Relaxed structures from a DFT study of La in place of Zr paired with a vacancy of O at the 180° domain wall on (010) in polar orthorhombic (Pca21) ZrO2

They can include metastable forms and reference structures, such as a clean host or a free molecule. Learned potentials proposed many of the starting structures, and made any amorphous part.

The defect with the wall at one place (LaO111Zr55, charge +1), relaxed in r2SCAN+rVV10:
167
Lattice="5.0826 5.2714 0 -5.0826 5.2714 0 0.0007 0.0002 35.3542" pbc="T T T"
O -1.254 1.373 0.252
O -3.795 6.53 0.252
O 1.288 6.531 0.252
O -1.254 6.646 0.252
Zr 0.044 2.811 1.193
Zr -2.497 5.093 1.193
Zr 2.585 5.093 1.193
Zr 0.044 8.082 1.194
O -3.14 3.301 2.146
O 1.943 3.301 2.145
O -0.599 4.602 2.145
O -0.599 9.874 2.146
O -0.594 1.964 2.928
O -3.136 5.938 2.928
O 1.947 5.938 2.928
O -0.594 7.236 2.928
Zr 0.052 0.17 3.887
Zr 0.052 5.441 3.888
Zr -2.489 7.732 3.887
Zr 2.594 7.732 3.887
O -1.221 3.878 4.841
O -3.762 4.024 4.841
O 1.32 4.024 4.841
O -1.221 9.15 4.841
O 1.322 1.389 5.266
O -1.219 6.513 5.266
O 3.863 6.513 5.265
O 1.322 6.66 5.265
Zr 0.047 2.804 6.214
Zr -2.494 5.097 6.213
Zr 2.588 5.097 6.213
Zr 0.047 8.075 6.213
O -3.147 3.304 7.179
O 1.935 3.304 7.179
O -0.606 4.596 7.179
O -0.606 9.868 7.179
O -0.614 1.967 7.961
O -3.155 5.933 7.962
O 1.927 5.933 7.961
O -0.614 7.239 7.962
Zr 0.023 0.174 8.908
Zr 0.023 5.446 8.908
Zr -2.518 7.725 8.908
Zr 2.564 7.725 8.908
O 1.262 3.893 9.853
O -1.278 4.007 9.853
O 3.804 4.007 9.853
O 1.263 9.163 9.853
O 1.289 1.376 10.304
O -1.252 6.523 10.305
O 3.831 6.523 10.304
O 1.289 6.646 10.304
Zr -0.017 2.809 11.214
Zr -2.559 5.09 11.216
Zr 2.524 5.09 11.215
Zr -0.017 8.079 11.217
O -1.917 3.302 12.197
O 3.163 3.301 12.197
O 0.624 4.594 12.2
O 0.621 9.868 12.196
O 0.598 1.961 12.975
O -1.946 5.931 12.979
O 3.14 5.934 12.976
O 0.596 7.234 12.977
Zr -0.057 0.172 13.908
Zr -0.059 5.435 13.913
Zr -2.602 7.73 13.908
Zr 2.486 7.731 13.909
O 1.214 3.866 14.898
O -1.323 4.021 14.902
O 3.755 4.023 14.893
O 1.218 9.151 14.889
O -1.338 1.394 15.311
O -3.882 6.509 15.32
O 1.203 6.506 15.31
O -1.342 6.666 15.314
Zr -2.605 5.101 16.243
Zr 2.482 5.098 16.236
Zr -0.064 8.085 16.222
Zr -0.059 2.793 16.254
O -1.932 3.318 17.247
O 0.602 4.577 17.238
O 0.587 9.865 17.235
O 3.156 3.317 17.264
O 0.591 1.951 18.042
O 3.134 5.925 17.984
O -1.961 5.951 18
O 0.594 7.22 17.973
Zr -0.068 5.477 18.907
Zr -2.613 7.743 18.95
Zr 2.44 7.717 18.913
Zr -0.075 0.151 18.96
O 1.224 9.165 19.846
O 1.199 3.931 19.892
O -1.328 4.026 19.903
O 3.741 4.023 19.987
O -1.374 6.673 20.341
O 3.697 6.678 20.316
O 1.164 6.499 20.368
O 1.15 1.308 20.486
Zr -0.15 2.902 21.113
Zr -2.59 5.107 21.32
Zr 2.464 5.084 21.331
Zr -0.056 8.054 21.299
O 0.772 9.734 22.16
O -1.77 3.404 22.38
O 0.702 4.356 22.387
O 3.301 3.444 22.463
O 3.055 6.112 22.955
O -2.172 6.06 23.082
O 0.521 7.18 23.077
La -0.034 0.088 24.012
Zr -0.028 5.388 24.091
Zr 2.459 7.755 24.089
Zr -2.413 7.815 24.231
O 1.198 3.836 24.993
O -1.336 4.091 25.066
O 3.734 4.002 25.238
O 1.265 9.009 25.213
O 1.232 6.416 25.412
O 1.317 1.365 25.472
O -1.376 1.506 25.479
O -1.234 6.657 25.47
Zr -0.032 2.802 26.48
Zr -2.572 5.116 26.499
Zr 2.493 5.144 26.536
Zr -0.018 8.035 26.56
O 0.684 4.577 27.442
O -1.84 3.373 27.494
O -4.403 4.596 27.468
O -1.85 8.614 27.522
O 0.693 1.94 28.175
O -1.811 5.997 28.156
O 3.258 5.993 28.176
O 0.759 7.174 28.177
Zr 0 0.168 29.202
Zr -0.004 5.428 29.205
Zr -2.553 7.745 29.206
Zr 2.562 7.757 29.209
O 1.249 3.871 30.143
O 1.255 9.135 30.142
O -1.285 4.052 30.16
O 3.796 4.051 30.158
O -1.271 6.669 30.542
O -1.272 1.406 30.554
O -3.819 6.506 30.555
O 1.266 6.509 30.553
Zr -0.009 2.808 31.548
Zr -2.555 5.103 31.546
Zr 2.53 5.105 31.541
Zr -0.011 8.078 31.538
O -1.897 3.304 32.486
O 3.182 3.301 32.482
O 0.647 4.601 32.486
O 0.647 9.871 32.485
O 0.664 1.96 33.26
O -1.876 5.945 33.258
O 3.207 5.944 33.258
O 0.663 7.233 33.258
Zr 0.014 0.174 34.237
Zr 0.015 5.447 34.236
Zr -2.526 7.732 34.236
Zr 2.555 7.73 34.236
O -1.226 3.893 35.157
O -3.768 4.012 35.158
O 1.315 4.012 35.158
O -1.226 9.164 35.157

The defect with the wall at one place (LaO111Zr55, charge +1), relaxed in r2SCAN+rVV10:
167
Lattice="5.0826 5.2714 0 -5.0826 5.2714 0 0.0007 0.0002 35.3542" pbc="T T T"
O -1.227 1.377 0.212
O -3.768 6.524 0.212
O 1.315 6.524 0.213
O -1.227 6.647 0.213
Zr 0.08 2.81 1.123
Zr -2.462 5.091 1.124
Zr 2.621 5.091 1.124
Zr 0.079 8.08 1.126
O -3.101 3.302 2.105
O 1.98 3.303 2.106
O -0.562 4.595 2.108
O -0.559 9.869 2.104
O -0.535 1.962 2.884
O -3.077 5.935 2.884
O 2.009 5.932 2.888
O -0.534 7.235 2.886
Zr 0.119 0.172 3.817
Zr 0.121 5.436 3.822
Zr -2.423 7.731 3.818
Zr 2.665 7.731 3.817
O -1.151 3.867 4.807
O -3.693 4.024 4.801
O 1.386 4.023 4.811
O -1.155 9.152 4.797
O -1.138 1.238 5.228
O -1.14 6.507 5.219
O -3.682 6.667 5.219
O 1.405 6.667 5.223
Zr -2.42 5.099 6.146
Zr 0.127 8.085 6.132
Zr 0.122 2.794 6.163
Zr 2.668 5.102 6.152
O -0.54 4.578 7.147
O -0.525 9.866 7.143
O -3.094 3.318 7.171
O 1.994 3.319 7.156
O -3.072 5.926 7.894
O 2.024 5.952 7.909
O -0.531 7.219 7.882
O -0.527 1.952 7.951
Zr 0.132 5.478 8.817
Zr -2.378 7.717 8.822
Zr 0.138 0.152 8.869
Zr 2.677 7.744 8.86
O -1.135 3.932 9.802
O 1.392 4.027 9.812
O -1.162 9.165 9.753
O -3.677 4.022 9.894
O -3.634 6.677 10.227
O -1.101 6.5 10.278
O 1.437 6.673 10.251
O -1.088 1.311 10.391
Zr 0.214 2.903 11.022
Zr -2.402 5.084 11.24
Zr 2.656 5.108 11.227
Zr 0.12 8.054 11.209
O -0.696 9.747 12.058
O 1.841 3.403 12.287
O -0.632 4.361 12.294
O -3.23 3.44 12.368
O -2.99 6.108 12.867
O 2.242 6.057 12.993
O -0.456 7.186 12.989
La -4.991 5.359 13.923
Zr 0.088 5.388 14.002
Zr -2.4 7.754 14.001
Zr 2.473 7.813 14.14
O -1.139 3.837 14.901
O 1.395 4.09 14.974
O -3.675 4 15.147
O -1.207 9.01 15.122
O -1.173 6.417 15.322
O -1.258 1.368 15.383
O 1.434 1.504 15.389
O 1.294 6.655 15.38
Zr 0.091 2.803 16.39
Zr -2.434 5.142 16.444
Zr 2.631 5.115 16.408
Zr 0.077 8.035 16.468
O -3.17 3.341 17.429
O 1.903 3.372 17.402
O -0.622 4.58 17.35
O -0.617 9.869 17.375
O -0.63 1.942 18.085
O -3.194 5.991 18.086
O 1.875 5.995 18.068
O -0.695 7.177 18.088
Zr 0.061 0.169 19.111
Zr 0.064 5.429 19.114
Zr 2.613 7.745 19.116
Zr -2.501 7.757 19.118
O -1.189 3.872 20.052
O -3.736 4.051 20.067
O 1.345 4.051 20.068
O -1.195 9.137 20.05
O 1.333 1.405 20.463
O -1.206 6.509 20.462
O 3.879 6.507 20.465
O 1.332 6.669 20.452
Zr 0.072 8.078 21.447
Zr 0.07 2.809 21.456
Zr -2.47 5.105 21.45
Zr 2.616 5.103 21.455
O -3.121 3.301 22.391
O 1.958 3.304 22.394
O -0.585 4.601 22.395
O -0.585 9.871 22.394
O -0.603 1.96 23.169
O -3.145 5.944 23.167
O 1.938 5.945 23.167
O -0.601 7.233 23.166
Zr 0.047 0.174 24.146
Zr 0.047 5.447 24.145
Zr -2.493 7.731 24.145
Zr 2.588 7.732 24.145
O 1.287 3.893 25.066
O -1.254 4.013 25.066
O 3.829 4.012 25.066
O 1.287 9.164 25.066
O 1.315 1.374 25.515
O -1.227 6.531 25.515
O 3.856 6.531 25.515
O 1.315 6.646 25.515
Zr 0.017 2.811 26.456
Zr -2.524 5.093 26.456
Zr 2.558 5.093 26.456
Zr 0.017 8.083 26.457
O -1.882 3.301 27.408
O -4.423 4.603 27.408
O 0.659 4.603 27.408
O -1.882 8.572 27.408
O 0.655 1.965 28.191
O -1.886 5.939 28.191
O 3.197 5.939 28.191
O 0.655 7.237 28.191
Zr 0.01 0.171 29.151
Zr 0.01 5.442 29.151
Zr -2.531 7.733 29.15
Zr 2.551 7.733 29.15
O 1.283 3.879 30.104
O -1.258 4.024 30.104
O 3.825 4.024 30.104
O 1.283 9.151 30.104
O -1.26 1.389 30.528
O -3.801 6.514 30.528
O 1.282 6.514 30.528
O -1.26 6.661 30.528
Zr 0.015 2.804 31.477
Zr -2.526 5.098 31.476
Zr 2.557 5.098 31.477
Zr 0.015 8.076 31.476
O -1.873 3.305 32.441
O -4.414 4.598 32.441
O 0.668 4.597 32.441
O -1.873 8.576 32.441
O 0.676 1.968 33.224
O -1.865 5.934 33.224
O 3.217 5.934 33.224
O 0.676 7.24 33.224
Zr 0.04 0.175 34.171
Zr 0.04 5.447 34.171
Zr -2.501 7.726 34.171
Zr 2.581 7.726 34.171
O -1.2 3.894 35.115
O -3.741 4.008 35.115
O 1.341 4.008 35.115
O -1.2 9.164 35.115

The defect with the wall at one place (LaO111Zr55, charge +1), relaxed in r2SCAN+rVV10:
167
Lattice="5.0826 5.2714 0 -5.0826 5.2714 0 0.0007 0.0002 35.3542" pbc="T T T"
O -1.278 1.375 0.234
O -3.819 6.528 0.234
O 1.264 6.528 0.234
O -1.278 6.646 0.234
Zr 0.022 2.809 1.161
Zr -2.52 5.092 1.161
Zr 2.563 5.092 1.161
Zr 0.022 8.081 1.161
O -3.163 3.301 2.126
O 1.92 3.301 2.127
O -0.622 4.6 2.126
O -0.622 9.871 2.127
O -0.611 1.966 2.91
O -3.152 5.935 2.91
O 1.93 5.935 2.909
O -0.611 7.238 2.91
Zr 0.034 0.17 3.856
Zr 0.034 5.442 3.855
Zr -2.507 7.731 3.855
Zr 2.575 7.73 3.855
O -1.243 3.879 4.822
O -3.784 4.021 4.822
O 1.298 4.022 4.822
O -1.243 9.149 4.823
O 1.307 1.389 5.247
O -1.235 6.511 5.247
O 3.848 6.511 5.247
O 1.306 6.66 5.247
Zr 0.028 2.803 6.18
Zr -2.513 5.096 6.181
Zr 2.569 5.097 6.182
Zr 0.028 8.073 6.183
O -3.165 3.304 7.159
O 1.916 3.305 7.159
O -0.627 4.593 7.162
O -0.625 9.865 7.161
O -0.626 1.969 7.941
O -3.171 5.931 7.944
O 1.916 5.928 7.945
O -0.627 7.239 7.945
Zr 0.008 0.178 8.874
Zr 0.009 5.443 8.88
Zr -2.537 7.721 8.875
Zr 2.553 7.725 8.876
O 1.248 3.886 9.833
O -1.289 4 9.838
O 3.788 4.003 9.829
O 1.251 9.169 9.825
O 1.275 1.378 10.293
O -1.268 6.52 10.287
O 3.818 6.521 10.283
O 1.277 6.653 10.284
Zr -0.032 2.803 11.198
Zr -2.578 5.091 11.187
Zr 2.51 5.089 11.181
Zr -0.037 8.093 11.166
O -1.939 3.298 12.171
O 3.148 3.299 12.186
O 0.594 4.596 12.161
O 0.58 9.883 12.159
O 3.117 5.909 12.95
O 0.577 7.236 12.938
O 0.576 1.965 13.006
O -1.978 5.936 12.964
Zr -0.068 0.154 13.904
Zr -0.062 5.482 13.851
Zr -2.606 7.738 13.894
Zr 2.448 7.712 13.858
O 1.208 3.938 14.828
O -1.321 4.02 14.838
O 1.234 9.173 14.783
O 3.75 4.015 14.923
O 1.175 6.504 15.314
O -1.362 6.668 15.287
O 3.709 6.672 15.264
O 1.163 1.313 15.433
Zr -0.141 2.904 16.052
Zr -0.048 8.055 16.24
Zr -2.581 5.105 16.259
Zr 2.473 5.082 16.27
O -4.305 4.465 17.098
O -1.765 3.4 17.318
O 0.704 4.36 17.323
O 3.305 3.443 17.401
O 3.049 6.107 17.899
O -2.165 6.058 18.023
O 0.521 7.184 18.02
La -0.034 0.087 18.95
Zr -0.027 5.388 19.03
Zr 2.46 7.755 19.03
Zr -2.411 7.813 19.17
O 1.199 3.836 19.931
O -1.335 4.092 20.006
O 3.734 4.001 20.178
O 1.266 9.009 20.153
O 1.317 1.366 20.409
O -1.375 1.506 20.418
O 1.232 6.416 20.353
O -1.234 6.657 20.41
Zr -0.032 2.803 21.419
Zr -2.572 5.117 21.438
Zr 2.493 5.144 21.475
Zr -0.018 8.035 21.499
O -1.839 3.375 22.436
O -4.402 4.595 22.409
O 0.685 4.577 22.384
O -1.848 8.616 22.464
O 0.692 1.939 23.111
O -1.813 5.999 23.094
O 3.256 5.995 23.113
O 0.757 7.174 23.116
Zr -0.006 0.167 24.14
Zr -0.009 5.427 24.143
Zr -2.559 7.747 24.145
Zr 2.556 7.76 24.147
O 1.242 3.866 25.09
O -1.292 4.057 25.107
O 3.789 4.057 25.105
O 1.249 9.131 25.088
O -1.278 1.414 25.489
O -3.824 6.499 25.49
O 1.261 6.501 25.488
O -1.277 6.677 25.478
Zr -0.012 2.804 26.492
Zr -2.558 5.108 26.49
Zr 2.527 5.11 26.485
Zr -0.014 8.074 26.482
O -1.874 8.591 27.449
O -1.871 3.323 27.452
O -4.41 4.581 27.452
O 0.673 4.583 27.453
O 0.682 1.938 28.179
O -1.859 5.967 28.178
O 3.224 5.967 28.178
O 0.68 7.212 28.177
Zr -0.01 0.164 29.179
Zr -0.01 5.438 29.179
Zr -2.551 7.742 29.178
Zr 2.53 7.741 29.178
O 1.25 3.87 30.13
O -1.292 4.036 30.129
O 3.791 4.036 30.13
O 1.25 9.141 30.13
O -1.287 1.395 30.54
O -3.828 6.51 30.541
O 1.255 6.51 30.541
O -1.287 6.667 30.541
Zr -0.021 2.806 31.51
Zr -2.562 5.099 31.511
Zr 2.521 5.099 31.511
Zr -0.021 8.077 31.511
O -1.912 3.303 32.465
O 3.171 3.303 32.465
O 0.63 4.601 32.465
O 0.63 9.872 32.465
O 0.639 1.964 33.243
O -1.902 5.94 33.243
O 3.18 5.94 33.243
O 0.639 7.236 33.243
Zr -0.007 0.175 34.205
Zr -0.007 5.446 34.205
Zr -2.549 7.729 34.204
Zr 2.534 7.729 34.204
O -1.25 3.894 35.138
O -3.792 4.009 35.138
O 1.291 4.009 35.138
O -1.25 9.165 35.138

The defect with the wall at one place (LaO111Zr55, charge +1), relaxed in r2SCAN+rVV10:
167
Lattice="5.0826 5.2714 0 -5.0826 5.2714 0 0.0007 0.0002 35.3542" pbc="T T T"
O -1.278 1.377 0.233
O -3.82 6.531 0.233
O 1.263 6.531 0.233
O -1.278 6.648 0.233
Zr 0.019 2.812 1.163
Zr -2.522 5.096 1.163
Zr 2.56 5.096 1.163
Zr 0.019 8.084 1.162
O -3.17 3.307 2.128
O 1.913 3.307 2.128
O -0.628 4.602 2.128
O -0.628 9.874 2.128
O -0.62 1.97 2.908
O -3.161 5.941 2.908
O 1.922 5.94 2.908
O -0.62 7.241 2.907
Zr 0.027 0.174 3.857
Zr 0.028 5.446 3.856
Zr -2.513 7.737 3.857
Zr 2.569 7.737 3.857
O -1.251 3.88 4.828
O -3.792 4.032 4.829
O 1.291 4.032 4.829
O -1.25 9.151 4.829
O 1.298 1.402 5.243
O -1.243 6.51 5.243
O 3.84 6.511 5.244
O 1.298 6.674 5.243
Zr 0.015 2.806 6.186
Zr -2.526 5.108 6.186
Zr 2.556 5.108 6.188
Zr 0.015 8.076 6.188
O -3.211 3.331 7.186
O 1.872 3.33 7.186
O -0.67 4.584 7.184
O 4.414 4.583 7.187
O -0.663 1.96 7.926
O -3.206 5.96 7.924
O 1.88 5.957 7.924
O -0.666 7.228 7.925
Zr 0.008 0.179 8.878
Zr 0.005 5.444 8.881
Zr -2.536 7.738 8.881
Zr 2.55 7.745 8.881
O -1.272 3.883 9.867
O -3.815 4.041 9.86
O 1.27 4.03 9.865
O -1.269 9.155 9.869
O 1.285 1.401 10.288
O -1.255 6.517 10.283
O 3.827 6.514 10.287
O 1.283 6.671 10.271
Zr 0 2.805 11.224
Zr -2.54 5.109 11.22
Zr 2.545 5.098 11.198
Zr 0.009 8.085 11.201
O -3.174 3.302 12.163
O 1.892 3.314 12.2
O -0.654 4.602 12.195
O 4.426 4.602 12.225
O -0.631 1.976 13.008
O -3.187 5.936 13.015
O 1.856 5.946 12.951
O -0.656 7.266 12.977
Zr -0.005 0.148 13.94
Zr -0.026 5.491 13.883
Zr -2.561 7.744 13.918
Zr 2.496 7.69 13.879
O -1.322 4.009 14.834
O 1.212 3.95 14.834
O 1.252 9.131 14.78
O 3.755 3.977 14.91
O -1.3 6.519 15.328
O 3.776 6.511 15.324
O 1.244 6.622 15.349
O 1.245 1.459 15.404
Zr -0.147 2.908 16.044
Zr -0.045 8.057 16.238
Zr -2.596 5.094 16.267
Zr 2.486 5.064 16.282
O 0.623 9.885 16.968
O -1.864 3.342 17.28
O 0.618 4.39 17.303
O 3.229 3.384 17.367
O 2.969 6.03 17.98
O -2.221 6.005 18.055
O 0.477 7.255 18.07
La 0 0.075 18.961
Zr 0.007 5.396 19.047
Zr 2.481 7.732 19.054
Zr -2.388 7.789 19.173
O 1.236 3.841 19.92
O -1.295 4.069 19.991
O 3.769 3.975 20.174
O 1.301 9.015 20.158
O -1.336 1.483 20.431
O 1.258 6.427 20.381
O -3.74 6.641 20.422
O -1.21 6.629 20.424
Zr 0.001 2.799 21.419
Zr -2.54 5.104 21.439
Zr 2.528 5.128 21.474
Zr 0.009 8.029 21.501
O -1.82 3.363 22.429
O -4.385 4.593 22.406
O 0.706 4.575 22.378
O -1.832 8.604 22.461
O 0.704 1.937 23.119
O -1.802 5.986 23.103
O 3.265 5.983 23.119
O 0.763 7.176 23.129
Zr 0.013 0.162 24.142
Zr 0.011 5.421 24.145
Zr -2.54 7.739 24.149
Zr 2.574 7.754 24.15
O 1.26 3.862 25.089
O -1.274 4.05 25.105
O 3.807 4.05 25.104
O 1.267 9.128 25.088
O -1.26 1.407 25.49
O -3.806 6.496 25.493
O 1.28 6.498 25.491
O -1.258 6.669 25.481
Zr 0.003 2.801 26.492
Zr -2.542 5.103 26.491
Zr 2.544 5.104 26.487
Zr 0.002 8.07 26.482
O -1.861 8.586 27.448
O -1.857 3.318 27.451
O -4.398 4.579 27.451
O 0.685 4.58 27.452
O 0.693 1.936 28.18
O -1.849 5.964 28.179
O 3.235 5.964 28.178
O 0.691 7.209 28.178
Zr 0 0.162 29.18
Zr 0 5.435 29.179
Zr -2.541 7.74 29.18
Zr 2.54 7.739 29.18
O 1.258 3.868 30.129
O -1.284 4.035 30.129
O 3.799 4.035 30.129
O 1.257 9.139 30.13
O -1.278 1.393 30.54
O -3.82 6.509 30.541
O 1.263 6.51 30.541
O -1.278 6.665 30.54
Zr -0.015 2.806 31.511
Zr -2.555 5.098 31.511
Zr 2.527 5.098 31.512
Zr -0.014 8.077 31.512
O -1.907 3.303 32.464
O 3.175 3.303 32.464
O 0.634 4.602 32.464
O 0.634 9.873 32.464
O 0.642 1.965 33.242
O -1.9 5.941 33.242
O 3.183 5.941 33.243
O 0.642 7.236 33.243
Zr -0.006 0.176 34.205
Zr -0.006 5.447 34.205
Zr -2.548 7.731 34.205
Zr 2.535 7.731 34.205
O -1.251 3.896 35.138
O -3.792 4.012 35.138
O 1.291 4.012 35.138
O -1.251 9.167 35.138

The defect with the wall at one place (LaO111Zr55, charge +1), relaxed in r2SCAN+rVV10:
167
Lattice="5.0826 5.2714 0 -5.0826 5.2714 0 0.0007 0.0002 35.3542" pbc="T T T"
O -1.228 1.376 0.23
O -3.769 6.528 0.23
O 1.314 6.528 0.23
O -1.228 6.647 0.23
Zr 0.075 2.811 1.156
Zr -2.466 5.092 1.156
Zr 2.617 5.093 1.156
Zr 0.075 8.082 1.156
O -3.107 3.303 2.123
O 1.975 3.303 2.123
O -0.566 4.6 2.123
O -0.566 9.871 2.123
O -0.549 1.964 2.902
O -3.09 5.938 2.902
O 1.992 5.938 2.902
O -0.549 7.236 2.902
Zr 0.105 0.168 3.849
Zr 0.105 5.44 3.849
Zr -2.436 7.733 3.849
Zr 2.646 7.733 3.849
O -1.167 3.874 4.823
O -3.709 4.028 4.823
O 1.374 4.028 4.824
O -1.168 9.144 4.824
O -1.159 1.234 5.237
O -1.159 6.504 5.237
O -3.701 6.668 5.237
O 1.382 6.667 5.238
Zr 0.104 2.8 6.178
Zr -2.438 5.101 6.179
Zr 2.646 5.101 6.179
Zr 0.104 8.07 6.181
O -3.117 3.322 7.18
O 1.963 3.324 7.181
O -0.578 4.575 7.183
O -0.575 9.848 7.18
O -0.561 1.946 7.915
O 1.982 5.949 7.919
O -3.104 5.953 7.916
O -0.56 7.218 7.917
Zr 0.118 0.168 8.87
Zr 0.12 5.432 8.875
Zr -2.424 7.735 8.872
Zr 2.663 7.735 8.869
O -1.151 3.861 9.866
O -3.693 4.03 9.859
O 1.386 4.029 9.87
O -1.155 9.145 9.857
O -1.136 1.233 10.278
O -1.138 6.502 10.269
O -3.68 6.67 10.27
O 1.406 6.671 10.272
Zr 0.122 2.792 11.219
Zr -2.42 5.099 11.202
Zr 2.667 5.103 11.209
Zr 0.127 8.084 11.188
O -3.096 3.317 12.222
O 1.995 3.317 12.21
O -0.543 4.577 12.204
O -0.527 9.866 12.198
O -0.545 7.219 12.937
O -0.529 1.953 13.004
O -3.08 5.921 12.953
O 2.014 5.954 12.963
Zr 0.123 0.148 13.927
Zr 0.119 5.483 13.872
Zr -2.393 7.711 13.878
Zr 2.666 7.743 13.916
O 1.378 4.023 14.85
O -1.178 9.157 14.798
O -1.149 3.943 14.858
O -3.689 4.011 14.94
O -1.114 6.503 15.348
O -3.65 6.656 15.295
O 1.417 6.672 15.308
O -1.115 1.329 15.424
Zr 0.209 2.903 16.066
Zr -2.414 5.076 16.291
Zr 2.645 5.109 16.274
Zr 0.102 8.062 16.263
O -0.639 9.832 17.046
O 1.901 3.358 17.28
O -0.612 4.346 17.35
O -3.222 3.427 17.407
O 2.166 6.009 18.043
O -2.94 6.074 17.968
O -0.458 7.25 18.087
La -4.99 5.328 18.976
Zr -0.012 5.41 19.071
Zr -2.468 7.766 19.073
Zr 2.409 7.76 19.18
O 1.212 3.897 19.942
O -1.338 4.035 19.974
O 3.729 3.937 20.126
O 1.256 9.041 20.219
O -1.287 1.423 20.361
O -1.239 6.514 20.429
O 1.238 6.555 20.446
O 1.379 1.445 20.485
Zr 0.005 2.811 21.42
Zr 2.521 5.114 21.43
Zr -2.545 5.109 21.472
Zr -0.079 8.023 21.515
O -1.846 3.349 22.412
O 3.185 3.336 22.45
O -4.44 4.609 22.407
O 0.673 4.605 22.365
O 0.668 1.962 23.141
O -1.834 5.989 23.132
O 3.222 5.985 23.099
O 0.693 7.215 23.165
Zr -0.011 0.174 24.139
Zr 2.549 7.754 24.142
Zr 0.004 5.43 24.151
Zr -2.559 7.744 24.169
O 1.25 3.873 25.094
O -1.285 4.05 25.096
O 3.794 4.051 25.098
O 1.259 9.141 25.089
O -1.277 1.411 25.485
O -3.818 6.506 25.498
O 1.273 6.503 25.496
O -1.267 6.67 25.496
Zr -0.008 2.803 26.492
Zr -2.546 5.107 26.488
Zr 2.539 5.11 26.49
Zr 0.001 8.076 26.482
O -1.861 3.323 27.448
O -4.401 4.584 27.449
O -1.861 8.592 27.446
O 0.682 4.584 27.45
O 0.695 1.944 28.181
O -1.848 5.962 28.183
O 3.241 5.967 28.178
O 0.696 7.215 28.178
Zr 0.015 0.167 29.18
Zr 0.012 5.44 29.179
Zr -2.528 7.742 29.178
Zr 2.553 7.741 29.18
O 1.277 3.872 30.127
O -1.264 4.035 30.127
O 3.819 4.036 30.126
O 1.277 9.143 30.128
O -1.259 1.396 30.54
O -3.8 6.512 30.54
O 1.283 6.512 30.538
O -1.259 6.668 30.54
Zr 0.011 2.806 31.509
Zr -2.53 5.101 31.51
Zr 2.552 5.1 31.509
Zr 0.011 8.078 31.51
O -1.876 3.305 32.461
O -4.417 4.601 32.462
O 0.665 4.601 32.461
O -1.876 8.577 32.462
O 0.68 1.966 33.24
O -1.861 5.94 33.24
O 3.222 5.94 33.24
O 0.68 7.237 33.24
Zr 0.039 0.176 34.203
Zr 0.039 5.448 34.203
Zr -2.503 7.729 34.203
Zr 2.58 7.729 34.202
O -1.2 3.893 35.133
O -3.742 4.011 35.134
O 1.341 4.011 35.134
O -1.2 9.165 35.133
